Relaxed point defects in MgLi2Se2 (P42/nmc)

Each is one defect in a periodic cell, named by the atoms that it adds and removes. Nearby atoms may have rearranged, and its site needn't be the most stable one. Unless it was free, the lattice is the bulk crystal's, which may come from another functional.

One Mg vacancy (Li32Mg15Se32), relaxed in r2SCAN+rVV10:
79
Lattice="8.318 8.318 0 -8.318 8.318 0 0 16.636 12.1572" pbc="T T T"
Mg -4.131 4.187 0
Mg 4.21 4.21 0
Mg -0.068 8.25 0
Mg 0.004 12.429 0.025
Mg -4.218 8.425 0.109
Se 0.418 1.647 0.847
Se -0.019 6.123 1.542
Se 0.017 10.292 1.547
Se 4.154 14.587 1.548
Se 4.219 10.424 1.55
Se -4.063 10.48 1.615
Se 0.003 14.344 1.59
Se -4.165 14.572 1.569
Li 2.101 6.253 2.845
Li -6.232 10.392 2.775
Li -2.04 14.48 2.832
Li 2.051 14.465 2.841
Li 0.052 16.455 2.8
Li -2.12 6.262 2.859
Li -2.014 10.422 2.939
Li 2.104 10.389 2.864
Li 6.236 10.358 2.923
Li 0.008 8.313 3.202
Li -4.128 12.502 3.232
Li 0.008 12.474 3.215
Li 4.139 12.473 3.189
Li -4.106 16.611 3.207
Li 4.146 16.652 3.246
Li 0 21.173 3.469
Se -1.947 16.657 4.441
Se 2.096 8.293 4.512
Se -6.233 12.42 4.521
Se 6.22 12.424 4.529
Se 2.005 16.635 4.451
Se -2.067 12.477 4.6
Se 2.091 12.452 4.564
Se 6.242 16.613 4.555
Mg 2.008 14.58 6.041
Mg 2.056 10.374 6.079
Mg -6.234 14.532 6.054
Mg 6.209 14.527 6.079
Mg -2.026 14.61 6.079
Mg -2.056 18.644 6.116
Mg 2.006 18.642 6.079
Mg 6.214 18.72 6.103
Se -4.159 14.569 7.557
Se -4.184 18.727 7.593
Se 4.102 18.721 7.636
Se -4.212 22.856 7.629
Se -0.023 22.878 7.603
Se -0.025 27.05 7.645
Se 0.021 14.689 7.716
Se -0.001 18.641 7.706
Li 4.537 16.636 8.689
Li -4.162 16.644 8.942
Li 0.016 20.782 8.911
Li 4.184 20.826 8.925
Li -0.025 12.53 8.95
Li -4.163 20.775 8.968
Li -0.005 24.962 8.955
Li -6.278 22.872 9.234
Li 2.104 22.94 9.218
Li -2.171 18.687 9.316
Li -2.056 22.834 9.298
Li 6.162 22.914 9.325
Li -2.065 27.055 9.312
Li 2.071 27.058 9.293
Li -0.181 16.688 9.357
Li 2.074 18.721 9.382
Se 2.162 20.891 10.542
Se -2.049 20.79 10.61
Se 6.254 20.789 10.589
Se -6.212 20.855 10.607
Se -2.195 24.935 10.615
Se 1.974 24.971 10.61
Se 6.026 24.957 10.568
Se -6.671 25.372 11.31
Mg 0.107 20.736 12.048
Mg 4.111 24.958 12.132
